Relaxed structures from a DFT study of Mo at the Σ5 (310)[001] symmetric tilt grain boundary in fcc Cu

They can include metastable forms and reference structures, such as a clean host or a free molecule. Learned potentials proposed many of the starting structures, and made any amorphous part.

A bicrystal and its third vector (Cu159Mo, net moment 1.8 μB), relaxed in r2SCAN:
160
Lattice="7.1513 5.6536 0 -7.1513 5.6536 0 0 0 23.184" pbc="T T T"
Cu 0.902 0.91 -0.001
Cu -4.467 4.724 -0.001
Cu -0.891 4.724 -0.001
Cu 2.686 4.729 -0.001
Cu -2.679 6.563 -0.001
Cu 0.891 6.564 -0.001
Cu 4.472 6.567 -0.001
Cu -0.893 10.382 -0.001
Cu -2.679 3.144 1.144
Cu 0.899 3.143 1.144
Cu -2.679 8.795 1.144
Cu 0.894 8.796 1.144
Cu -0.888 1.416 1.55
Cu 2.681 7.069 1.55
Cu -4.464 7.068 1.555
Cu -0.894 7.067 1.555
Cu -6.255 5.367 2.088
Cu -2.679 5.367 2.09
Cu 0.896 5.367 2.088
Cu 4.472 5.367 2.087
Cu -4.468 3.706 2.691
Cu -0.891 3.706 2.691
Cu 2.683 3.705 2.695
Cu -0.89 9.359 2.695
Cu 0.898 1.963 3.277
Cu -2.679 7.619 3.282
Cu 0.895 7.617 3.277
Cu 4.472 7.616 3.273
Cu -4.464 5.94 3.812
Cu -0.894 5.94 3.812
Cu 2.684 5.942 3.808
Cu 6.26 5.942 3.808
Cu -2.679 4.245 4.37
Cu 0.894 4.248 4.371
Cu 4.472 4.248 4.365
Cu 0.899 9.902 4.371
Cu -0.893 2.547 4.949
Cu 2.685 8.201 4.949
Cu 2.684 2.546 4.953
Cu -0.891 8.199 4.953
Cu 0.898 0.845 5.513
Cu -2.679 6.497 5.521
Cu 0.894 6.499 5.514
Cu 4.472 6.501 5.515
Cu -4.462 4.81 6.072
Cu -0.897 4.81 6.072
Cu 2.689 4.809 6.058
Cu -0.896 10.463 6.058
Cu -2.679 3.109 6.636
Cu 0.894 3.11 6.626
Cu -2.679 8.758 6.629
Cu 0.899 8.764 6.626
Cu -0.895 1.405 7.205
Cu -4.462 7.063 7.213
Cu -0.897 7.063 7.213
Cu 2.688 7.059 7.205
Cu -6.251 5.37 7.759
Cu -2.679 5.372 7.787
Cu 0.892 5.369 7.759
Cu 4.472 5.36 7.774
Cu -4.46 3.688 8.311
Cu -0.899 3.688 8.311
Cu 2.686 3.696 8.296
Cu -0.893 9.349 8.296
Cu 0.893 1.949 8.872
Cu -2.679 7.617 8.913
Cu 0.899 7.603 8.871
Cu 4.472 7.599 8.895
Cu 2.686 5.932 9.479
Cu 6.258 5.932 9.479
Cu -4.463 5.953 9.507
Cu -0.896 5.953 9.507
Cu 0.887 4.253 9.997
Cu 0.905 9.906 9.997
Cu -2.679 4.233 10.057
Cu 4.472 4.243 10.073
Cu -0.875 2.489 10.442
Cu 2.644 2.553 10.439
Cu 2.667 8.142 10.442
Cu -0.851 8.207 10.439
Cu 0.938 0.935 11.591
Cu -4.504 4.691 11.591
Cu -0.854 4.691 11.591
Cu 2.645 4.777 11.591
Mo -2.679 6.621 11.591
Cu 0.855 6.588 11.591
Cu 4.472 6.582 11.591
Cu -0.852 10.43 11.591
Cu -0.875 2.489 12.74
Cu 2.644 2.553 12.744
Cu 2.667 8.142 12.74
Cu -0.852 8.207 12.744
Cu -2.679 4.233 13.125
Cu 4.472 4.243 13.11
Cu 0.887 4.253 13.186
Cu 0.905 9.906 13.186
Cu 2.686 5.932 13.703
Cu 6.258 5.932 13.703
Cu -4.463 5.953 13.675
Cu -0.896 5.953 13.675
Cu 0.893 1.949 14.311
Cu -2.679 7.617 14.269
Cu 0.899 7.603 14.311
Cu 4.472 7.599 14.287
Cu -4.46 3.688 14.872
Cu -0.899 3.688 14.872
Cu 2.686 3.695 14.887
Cu -0.893 9.349 14.887
Cu -6.251 5.369 15.423
Cu -2.679 5.372 15.395
Cu 0.892 5.369 15.423
Cu 4.472 5.36 15.408
Cu -0.895 1.405 15.977
Cu -4.462 7.063 15.969
Cu -0.897 7.063 15.969
Cu 2.688 7.059 15.977
Cu -2.679 3.109 16.547
Cu 0.894 3.11 16.556
Cu -2.679 8.758 16.554
Cu 0.899 8.764 16.556
Cu -4.462 4.81 17.11
Cu -0.897 4.81 17.11
Cu 2.689 4.809 17.124
Cu -0.896 10.463 17.124
Cu 0.898 0.845 17.669
Cu -2.679 6.497 17.662
Cu 0.894 6.499 17.669
Cu 4.472 6.501 17.667
Cu -0.893 2.547 18.233
Cu 2.684 2.546 18.23
Cu -0.891 8.199 18.23
Cu 2.685 8.201 18.233
Cu -2.679 4.245 18.812
Cu 0.894 4.248 18.811
Cu 4.472 4.248 18.817
Cu 0.899 9.902 18.811
Cu -4.464 5.94 19.37
Cu -0.894 5.94 19.37
Cu 2.684 5.942 19.374
Cu 6.26 5.942 19.374
Cu 0.898 1.963 19.906
Cu -2.679 7.619 19.901
Cu 0.895 7.617 19.906
Cu 4.472 7.616 19.909
Cu -4.468 3.706 20.491
Cu -0.891 3.706 20.492
Cu 2.683 3.705 20.487
Cu -0.89 9.359 20.487
Cu -6.255 5.367 21.094
Cu -2.679 5.367 21.092
Cu 0.896 5.367 21.094
Cu 4.472 5.367 21.095
Cu -0.888 1.416 21.633
Cu -4.464 7.067 21.627
Cu -0.894 7.067 21.627
Cu 2.681 7.069 21.633
Cu -2.679 3.144 22.038
Cu 0.899 3.143 22.039
Cu -2.679 8.795 22.039
Cu 0.894 8.796 22.039

A bicrystal and its third vector (Cu79Mo, net moment 1.6 μB), relaxed in r2SCAN:
80
Lattice="3.5757 5.6536 0.0001 -3.5757 5.6536 0 0.0002 0.0003 23.2129" pbc="T T T"
Cu -0.895 4.72 0.001
Cu 2.687 4.719 0
Cu -2.68 6.562 0.001
Cu 0.896 6.557 0.001
Cu 0.895 3.141 1.145
Cu 0.896 8.793 1.146
Cu -0.892 1.413 1.555
Cu -0.893 7.067 1.554
Cu -2.68 5.366 2.091
Cu 0.896 5.366 2.09
Cu -0.891 3.704 2.697
Cu -0.894 9.357 2.697
Cu 0.895 1.965 3.281
Cu 0.895 7.616 3.282
Cu -0.893 5.941 3.813
Cu 2.684 5.941 3.813
Cu -2.68 4.247 4.37
Cu 0.896 4.252 4.375
Cu -0.891 2.547 4.956
Cu -0.894 8.201 4.957
Cu -2.68 6.497 5.521
Cu 0.896 6.503 5.524
Cu -0.891 4.811 6.069
Cu 2.682 4.811 6.069
Cu 0.895 3.103 6.641
Cu 0.896 8.771 6.627
Cu -0.888 1.408 7.216
Cu -0.896 7.061 7.216
Cu -2.68 5.375 7.777
Cu 0.896 5.363 7.775
Cu -0.891 3.696 8.309
Cu -0.893 9.35 8.308
Cu 0.896 1.933 8.931
Cu 0.896 7.627 8.856
Cu -0.858 5.947 9.512
Cu 2.649 5.947 9.512
Cu 0.896 4.205 10.044
Cu -2.68 4.3 10.032
Cu -0.834 8.186 10.45
Cu -0.949 2.532 10.45
Cu -0.876 4.717 11.607
Cu 2.668 4.718 11.607
Cu 0.895 6.561 11.607
Mo -2.678 6.653 11.608
Cu -0.949 2.531 12.765
Cu -0.834 8.186 12.765
Cu 0.897 4.205 13.172
Cu -2.679 4.3 13.182
Cu -0.857 5.947 13.703
Cu 2.65 5.947 13.704
Cu 0.897 1.933 14.284
Cu 0.897 7.627 14.36
Cu -0.891 3.695 14.906
Cu -0.892 9.349 14.907
Cu -2.679 5.375 15.437
Cu 0.896 5.363 15.44
Cu -0.887 1.407 15.999
Cu -0.896 7.061 15.999
Cu 0.897 3.103 16.574
Cu 0.896 8.771 16.588
Cu -0.89 4.811 17.146
Cu 2.683 4.811 17.146
Cu -2.679 6.497 17.694
Cu 0.896 6.502 17.691
Cu -0.89 2.547 18.258
Cu -0.893 8.2 18.258
Cu -2.679 4.246 18.845
Cu 0.896 4.252 18.84
Cu -0.892 5.941 19.402
Cu 2.685 5.941 19.402
Cu 0.896 1.964 19.933
Cu 0.896 7.616 19.933
Cu -0.89 3.704 20.518
Cu -0.893 9.358 20.518
Cu -2.679 5.366 21.124
Cu 0.897 5.366 21.124
Cu -0.891 1.414 21.66
Cu -0.892 7.067 21.66
Cu 0.897 3.142 22.07
Cu 0.896 8.793 22.069

A bicrystal and its third vector (Cu39Mo, net moment 1.8 μB), relaxed in r2SCAN:
40
Lattice="3.5757 0 0 0 5.6536 0.0002 0.0002 0.0007 23.2676" pbc="T T T"
Cu 0.895 0.905 -0.001
Cu 2.683 4.72 -0.001
Cu 0.895 3.139 1.145
Cu 2.683 1.413 1.554
Cu 0.895 5.366 2.09
Cu 2.683 3.703 2.7
Cu 0.895 1.965 3.285
Cu 2.683 0.289 3.817
Cu 0.895 4.252 4.375
Cu 2.683 2.55 4.963
Cu 0.895 0.851 5.528
Cu 2.683 4.818 6.074
Cu 0.895 3.114 6.641
Cu 2.683 1.41 7.225
Cu 0.895 5.374 7.784
Cu 2.683 3.7 8.309
Cu 0.895 1.96 8.909
Cu 2.683 0.293 9.526
Cu 0.895 4.259 10.045
Cu 2.683 2.553 10.461
Mo 0.895 0.976 11.633
Cu 2.683 4.696 11.634
Cu 2.683 2.553 12.806
Cu 0.896 4.259 13.222
Cu 2.683 0.293 13.741
Cu 0.895 1.96 14.358
Cu 2.683 3.701 14.958
Cu 0.895 5.375 15.483
Cu 2.683 1.411 16.041
Cu 0.895 3.115 16.626
Cu 2.683 4.819 17.193
Cu 0.896 0.852 17.739
Cu 2.683 2.551 18.303
Cu 0.896 4.254 18.892
Cu 2.683 0.29 19.45
Cu 0.896 1.967 19.981
Cu 2.683 3.704 20.566
Cu 0.896 5.368 21.176
Cu 2.683 1.415 21.712
Cu 0.896 3.141 22.121
